Relaxed crystal structures

NaAgSe (F-43m), relaxed in r2SCAN:
{"group": "F-43m", "cell": {"a": 6.504}, "sites": [["Se", "4a", 0, 0, 0], ["Ag", "4c", 0.25, 0.25, 0.25], ["Na", "4d", 0.75, 0.75, 0.75]]}

Ag2ZrSe3 (C2/m), relaxed in r2SCAN:
{"group": "C2/m", "cell": {"a": 6.882, "b": 11.957, "c": 6.981, "beta": 109.33}, "sites": [["Zr", "4g", 0, 0.1679, 0], ["Ag", "2b", 0, 0.5, 0], ["Ag", "2c", 0, 0, 0.5], ["Ag", "4h", 0, 0.3358, 0.5], ["Se", "4i", 0.2241, 0, 0.241], ["Se", "8j", 0.2545, 0.323, 0.2336]]}

LiAgSe (P4/nmm), relaxed in r2SCAN:
{"group": "P4/nmm", "origin": 2, "cell": {"a": 4.347, "c": 6.228}, "sites": [["Ag", "2a", 0.75, 0.25, 0], ["Se", "2c", 0.25, 0.25, 0.2785], ["Li", "2b", 0.75, 0.25, 0.5]]}

NaAgSe (P42/mmc), relaxed in r2SCAN:
{"group": "P4_2/mmc", "cell": {"a": 4.664, "c": 6.38}, "sites": [["Se", "2c", 0, 0.5, 0], ["Ag", "2e", 0, 0, 0.25], ["Na", "2f", 0.5, 0.5, 0.25]]}

Ag2BaSe2 (I4/mmm), relaxed in r2SCAN:
{"group": "I4/mmm", "cell": {"a": 4.194, "c": 14.242}, "sites": [["Ba", "2a", 0, 0, 0], ["Ag", "4d", 0, 0.5, 0.25], ["Se", "4e", 0, 0, 0.3777]]}

KAgSe (P4/nmm), relaxed in PBEsol:
{"group": "P4/nmm", "origin": 2, "cell": {"a": 4.438, "c": 7.641}, "sites": [["Ag", "2a", 0.75, 0.25, 0], ["Se", "2c", 0.25, 0.25, 0.2145], ["K", "2c", 0.25, 0.25, 0.6619]]}
